Relaxed point defects in Ta4Nb2C5 (C2/m)

Each is one defect in a periodic cell, named by the atoms that it adds and removes. Nearby atoms may have rearranged, and its site needn't be the most stable one. Unless it was free, the lattice is the bulk crystal's, which may come from another functional.

One interstitial H atom (C20HNb8Ta16), relaxed in r2SCAN with the lattice free:
45
Lattice="-4.5507 4.7283 5.1291 -9.1014 0 10.2583 10.9133 -9.4566 0.0124" pbc="T T T"
C 0.002 -0.001 0.022
Ta 3.605 -3.096 1.297
Ta 0.87 -1.647 1.286
C 7.278 -6.308 2.594
H 4.547 -4.729 2.591
C 1.816 -3.151 2.587
Ta 5.489 -6.363 3.885
Nb 2.663 -4.729 3.914
Nb -0.081 -0.001 3.921
Ta -2.689 1.645 3.883
C -1.821 -0.001 5.147
C -4.548 1.594 5.149
C 3.634 -6.33 5.158
C 0.905 -4.729 5.152
C 3.634 -3.129 5.158
C 0.909 -1.602 5.153
Ta 4.502 -7.815 6.426
Ta 1.778 -6.365 6.422
Nb 4.625 -4.729 6.39
Ta 1.778 -3.094 6.422
Ta -0.945 -1.635 6.426
Nb -3.561 -0.001 6.371
C 2.727 -7.879 7.723
C -0.004 -3.156 7.72
C -2.734 -1.58 7.716
C -5.46 3.149 7.714
Ta -1.785 -3.094 9.017
Ta -4.509 -1.644 9.014
Ta -4.509 1.642 9.014
Ta -7.24 3.081 9.012
Nb 0.831 -4.729 9.06
Nb -7.359 -0.001 9.056
C -0.912 -4.729 10.288
C -3.641 -3.129 10.282
C -6.372 -1.596 10.279
C -6.372 1.594 10.279
C -9.099 3.132 10.278
Nb -2.67 -4.729 11.526
Nb -5.388 -0.001 11.509
Ta -8.232 1.645 11.544
Ta -0.048 -6.372 11.555
C -4.554 -1.574 12.849
C -10.011 1.577 12.843
Ta -3.612 -3.096 14.143
Ta -6.335 -1.637 14.146

One interstitial N atom (C30NNb12Ta24), relaxed in r2SCAN with the lattice free:
67
Lattice="0 9.4496 0 6.3675 -4.7248 5.1523 3.6409 0 -10.2777" pbc="T T T"
C 3.648 3.134 -10.262
C 3.648 6.314 -10.262
Ta 4.514 1.645 -9.004
Nb 4.602 4.724 -9.042
Ta 4.514 7.802 -9.004
C 2.739 1.581 -7.696
C 5.468 3.143 -7.684
C 5.468 6.305 -7.684
C 2.739 7.866 -7.696
Ta 6.413 -1.626 -6.387
Nb 3.561 -0.001 -6.354
Ta 6.413 1.624 -6.387
Ta 3.683 3.083 -6.394
Ta 3.683 6.365 -6.394
Nb 6.289 4.724 -6.346
C 7.283 -3.125 -5.12
C 1.835 -0.001 -5.138
C 7.298 -0.001 -5.103
C 4.554 1.6 -5.12
C 1.82 3.123 -5.131
C 7.283 3.123 -5.12
C 4.539 4.724 -5.112
C 10.004 4.724 -5.12
C 1.82 6.325 -5.131
C 4.554 7.847 -5.12
Nb 5.547 -0.001 -3.886
Ta 2.691 1.64 -3.856
Ta 5.417 3.081 -3.851
Nb 2.812 4.724 -3.896
Nb 8.275 4.724 -3.869
Ta 5.417 6.367 -3.851
Ta 2.691 7.808 -3.856
Ta 8.156 -1.644 -3.845
Ta 8.156 1.642 -3.845
C 3.635 3.142 -2.554
C 3.635 6.306 -2.554
C 6.371 -1.582 -2.549
C 6.371 1.58 -2.549
Ta 4.586 -1.644 -1.253
Ta 4.586 1.642 -1.253
Ta 7.325 -3.083 -1.247
Nb 1.772 -0.001 -1.208
Nb 7.194 -0.001 -1.212
Ta 1.86 3.077 -1.246
Ta 7.325 3.081 -1.247
Nb 4.466 4.724 -1.229
Ta 1.86 6.37 -1.246
C 5.458 -3.125 0.022
C 5.443 -0.001 0.005
C 2.726 1.589 0.012
C 5.458 3.123 0.022
C 2.738 4.724 0.022
C 2.726 7.859 0.012
Nb 3.697 -0.001 1.237
Nb 6.452 4.724 1.248
Ta 6.328 -1.626 1.289
Ta 6.328 1.624 1.289
Ta 3.603 3.097 1.298
Ta 3.603 6.35 1.298
C 7.274 -3.145 2.587
C 4.55 -1.586 2.59
C 4.55 1.584 2.59
C 7.274 3.143 2.587
N 4.55 4.724 2.59
Ta 5.497 -3.099 3.881
Nb 5.403 -0.001 3.943
Ta 5.497 3.097 3.881

One interstitial O atom (C30Nb12OTa24), relaxed in r2SCAN with the lattice free:
67
Lattice="0 9.4482 0 6.3766 -4.7241 5.1614 3.6416 0 -10.2903" pbc="T T T"
C 3.652 3.136 -10.263
C 3.652 6.31 -10.263
Ta 4.52 1.633 -9
Nb 4.617 4.723 -9.049
Ta 4.52 7.813 -9
C 2.737 1.581 -7.704
C 5.475 3.145 -7.694
C 5.475 6.301 -7.694
C 2.737 7.865 -7.704
Ta 6.423 -1.639 -6.394
Nb 3.561 -0.001 -6.363
Ta 6.423 1.637 -6.394
Ta 3.681 3.076 -6.4
Ta 3.681 6.371 -6.4
Nb 6.239 4.723 -6.319
C 7.296 -3.126 -5.129
C 1.839 -0.001 -5.15
C 7.301 -0.001 -5.112
C 4.557 1.602 -5.124
C 1.821 3.121 -5.138
C 7.296 3.124 -5.129
C 4.539 4.723 -5.112
C 10.004 4.723 -5.137
C 1.821 6.326 -5.138
C 4.557 7.845 -5.124
Nb 5.544 -0.001 -3.89
Ta 2.696 1.647 -3.862
Nb 2.816 4.723 -3.899
Nb 8.279 4.723 -3.887
Ta 2.696 7.8 -3.862
Ta 8.158 -1.64 -3.838
Ta 8.158 1.638 -3.838
Ta 5.422 3.075 -3.847
Ta 5.422 6.372 -3.847
C 6.377 -1.581 -2.55
C 6.377 1.58 -2.55
C 3.641 3.141 -2.558
C 3.641 6.306 -2.558
Ta 7.332 -3.077 -1.254
Ta 4.597 -1.64 -1.263
Ta 4.597 1.638 -1.263
Ta 1.858 3.089 -1.262
Ta 7.332 3.075 -1.254
Ta 1.858 6.357 -1.262
Nb 1.761 -0.001 -1.213
Nb 7.21 -0.001 -1.21
Nb 4.476 4.723 -1.213
C 5.458 -3.126 0.029
C 5.453 -0.001 0.012
C 2.726 1.586 0.001
C 5.458 3.124 0.029
C 2.75 4.723 0.036
C 2.726 7.86 0.001
Nb 6.516 4.723 1.218
Ta 6.332 -1.639 1.293
Nb 3.706 -0.001 1.256
Ta 6.332 1.637 1.293
Ta 3.575 3.033 1.265
Ta 3.575 6.413 1.265
C 7.279 -3.147 2.593
C 4.556 -1.598 2.595
C 4.556 1.596 2.595
C 7.279 3.145 2.593
O 4.556 4.723 2.595
Ta 5.538 -3.035 3.925
Nb 5.407 -0.001 3.934
Ta 5.538 3.033 3.925

One interstitial F atom (C30FNb12Ta24), relaxed in r2SCAN with the lattice free:
67
Lattice="0 9.4632 0 6.3915 -4.7316 5.168 3.6518 0 -10.3055" pbc="T T T"
Nb 4.652 4.723 -9.101
Ta 4.526 1.622 -9.049
Ta 4.526 7.824 -9.049
C 5.493 3.144 -7.752
C 5.493 6.303 -7.752
Ta 6.443 -1.66 -6.456
Ta 6.443 1.643 -6.456
Ta 3.687 3.064 -6.456
Ta 3.687 6.382 -6.456
Nb 3.574 -0.008 -6.423
Nb 6.202 4.723 -6.334
C 7.318 -3.138 -5.188
C 7.314 -0.008 -5.171
C 4.569 1.595 -5.182
C 7.318 3.121 -5.188
C 4.539 4.723 -5.161
C 4.569 7.851 -5.182
C 1.855 9.455 -5.214
Nb 2.821 4.723 -3.951
Nb 8.298 4.723 -3.957
Ta 8.17 -1.649 -3.886
Nb 5.556 -0.008 -3.949
Ta 8.17 1.632 -3.886
Ta 2.708 1.651 -3.918
Ta 5.435 3.063 -3.896
Ta 5.435 6.383 -3.896
Ta 2.708 7.796 -3.918
C 9.131 -3.155 -2.595
C 6.393 -1.589 -2.603
C 6.393 1.572 -2.603
C 3.655 3.138 -2.612
C 9.131 3.138 -2.595
C 3.655 6.308 -2.612
Ta 7.351 -3.08 -1.311
Ta 4.616 -1.649 -1.32
Nb 1.743 -0.008 -1.274
Nb 7.23 -0.008 -1.257
Ta 4.616 1.632 -1.32
Ta 1.869 3.093 -1.325
Ta 7.351 3.063 -1.311
Ta 1.869 6.354 -1.325
Nb 4.488 4.723 -1.249
C 2.725 1.57 -0.061
C 2.725 7.877 -0.061
C 5.468 -3.138 -0.019
C 8.217 -1.612 -0.025
C 5.472 -0.008 -0.035
C 8.217 1.595 -0.025
C 0.017 3.145 -0.008
C 5.468 3.121 -0.019
C 2.759 4.723 -0.011
C 0.017 6.301 -0.008
Nb 6.584 4.723 1.128
Ta 6.343 -1.66 1.25
Nb 3.726 -0.008 1.21
Ta 6.343 1.643 1.25
Ta 3.553 2.975 1.179
Ta 3.553 6.471 1.179
C 7.294 -3.16 2.545
C 4.567 -1.618 2.549
C 4.567 1.601 2.549
C 7.294 3.144 2.545
F 4.567 4.723 2.549
Ta 5.582 -2.992 3.92
Nb 5.409 -0.008 3.889
Ta 5.582 2.975 3.92
C 6.375 4.723 5.11

One interstitial P atom (C30Nb12PTa24), relaxed in r2SCAN with the lattice free:
67
Lattice="0 9.5021 0 6.4057 -4.751 5.1807 3.6528 0 -10.3219" pbc="T T T"
C 3.658 3.192 -10.283
C 3.658 6.308 -10.283
Ta 4.492 1.656 -9.058
Nb 4.616 4.75 -9.097
Ta 4.492 7.844 -9.058
C 5.459 3.143 -7.726
C 5.459 6.357 -7.726
Ta 6.422 -1.63 -6.423
Nb 3.57 -0.001 -6.415
Ta 6.422 1.628 -6.423
Ta 3.671 3.091 -6.435
Ta 3.671 6.41 -6.435
Nb 6.216 4.75 -6.323
C 1.865 -0.001 -5.22
C 4.551 1.606 -5.161
C 10.026 4.75 -5.157
C 4.551 7.894 -5.161
C 7.289 -3.129 -5.145
C 7.313 -0.001 -5.133
C 7.289 3.128 -5.145
C 4.484 4.75 -5.122
Ta 8.159 -1.653 -3.865
Nb 5.549 -0.001 -3.927
Ta 2.678 1.659 -3.906
Ta 8.159 1.651 -3.865
Ta 5.402 3.086 -3.882
Nb 2.778 4.75 -3.926
Nb 8.305 4.75 -3.907
Ta 5.402 6.414 -3.882
Ta 2.678 7.842 -3.906
C 9.129 -3.158 -2.573
C 6.377 -1.59 -2.58
C 6.377 1.589 -2.58
C 3.625 3.156 -2.588
C 9.129 3.156 -2.573
C 3.625 6.344 -2.588
Ta 7.353 -3.088 -1.278
Ta 4.595 -1.653 -1.295
Ta 4.595 1.651 -1.295
Ta 1.857 3.093 -1.283
Ta 7.353 3.086 -1.278
Nb 4.45 4.75 -1.253
Ta 1.857 6.407 -1.283
Nb 1.732 -0.001 -1.244
Nb 7.205 -0.001 -1.233
C 2.691 1.557 -0.058
C 2.691 7.943 -0.058
C 5.465 -3.129 -0.016
C 8.203 -1.608 0
C 5.441 -0.001 -0.027
C 8.203 1.606 0
C 5.465 3.128 -0.016
C 2.728 4.75 -0.003
Nb 3.69 -0.001 1.2
Ta 3.541 3.01 1.233
Nb 6.538 4.75 1.163
Ta 3.541 6.491 1.233
Ta 6.332 -1.63 1.263
Ta 6.332 1.628 1.263
C 7.296 -3.145 2.566
C 4.551 -1.57 2.581
C 4.551 1.568 2.581
C 7.296 3.143 2.566
P 4.551 4.75 2.581
Ta 5.561 -3.012 3.929
Ta 5.561 3.01 3.929
Nb 5.411 -0.001 3.962
